Relaxed surfaces of Cs2TeO4 (Pnma)

Miller indices refer to the conventional cell with roughly a = 8.5 Å, b = 6.7 Å, c = 11.7 Å. A slab's termination, or an adsorbate's site, needn't be the most stable one. Unless it was free, the lattice is the bulk crystal's, which may come from another functional.

A (010) slab (24 Cs, 48 O and 12 Te atoms), relaxed in r2SCAN+rVV10 with the first 32 atoms held:
84
Lattice="8.4293 0 0 0 11.5821 0 0 0 35.8363" pbc="T T F"
O 1.802 7.587 14.439
O 6.017 9.786 14.439
O 2.413 1.796 14.794
O 6.627 3.995 14.794
O 0.027 0.819 16.267
Te 1.83 0.92 16.267
Cs 5.613 0.957 16.267
Cs 1.398 4.834 16.267
Te 6.045 4.871 16.267
O 4.242 4.972 16.267
O 6.8 6.522 16.267
Cs 4.208 8.265 16.267
Cs 8.423 9.109 16.267
O 2.586 10.851 16.267
O 2.413 1.796 17.741
O 6.627 3.995 17.741
O 1.802 7.587 18.095
O 6.017 9.786 18.095
O 5.844 0.731 19.569
Cs 0.007 2.474 19.569
Cs 4.221 3.317 19.569
O 1.629 5.06 19.569
O 4.187 6.61 19.569
Te 2.384 6.711 19.569
Cs 7.031 6.748 19.569
Cs 2.816 10.625 19.569
Te 6.599 10.662 19.569
O 8.402 10.764 19.569
O 1.802 7.587 21.043
O 6.017 9.786 21.043
O 2.413 1.796 21.397
O 6.627 3.995 21.397
O 2.71 1.789 8.426
O 6.924 4.002 8.426
Cs 5.747 1.325 9.571
Cs 1.532 4.466 9.571
O 0.157 0.657 9.663
O 4.372 5.134 9.663
Te 1.976 0.795 9.75
Te 6.191 4.996 9.75
O 6.906 6.68 9.81
Cs 4.238 8.229 9.817
Cs 0.024 9.144 9.817
O 2.692 10.693 9.81
O 2.431 1.63 11.314
O 6.645 4.162 11.314
O 1.795 7.562 11.457
O 6.01 9.811 11.457
O 4.218 6.701 12.936
O 0.004 10.673 12.936
O 5.897 0.759 12.97
Cs 0.034 2.465 12.98
Cs 4.248 3.326 12.98
O 1.683 5.032 12.97
Te 2.4 6.711 12.954
Cs 7.098 6.757 13.04
Cs 2.883 10.616 13.04
Te 6.615 10.662 12.954
Cs 5.546 0.966 22.797
Cs 1.332 4.825 22.797
Te 1.814 0.92 22.882
O 8.426 0.91 22.9
O 4.211 4.882 22.9
Te 6.029 4.871 22.882
O 6.747 6.55 22.867
Cs 4.181 8.256 22.857
Cs 8.396 9.117 22.857
O 2.532 10.824 22.867
O 2.419 1.771 24.379
O 6.634 4.02 24.379
O 1.784 7.421 24.522
O 5.999 9.953 24.522
O 5.738 0.889 26.027
Cs 8.406 2.438 26.019
Cs 4.191 3.353 26.019
O 1.523 4.902 26.027
Te 2.239 6.586 26.086
Te 6.453 10.787 26.086
O 4.057 6.448 26.174
O 8.272 10.925 26.174
Cs 6.897 7.116 26.265
Cs 2.682 10.257 26.265
O 1.505 7.58 27.411
O 5.72 9.793 27.411
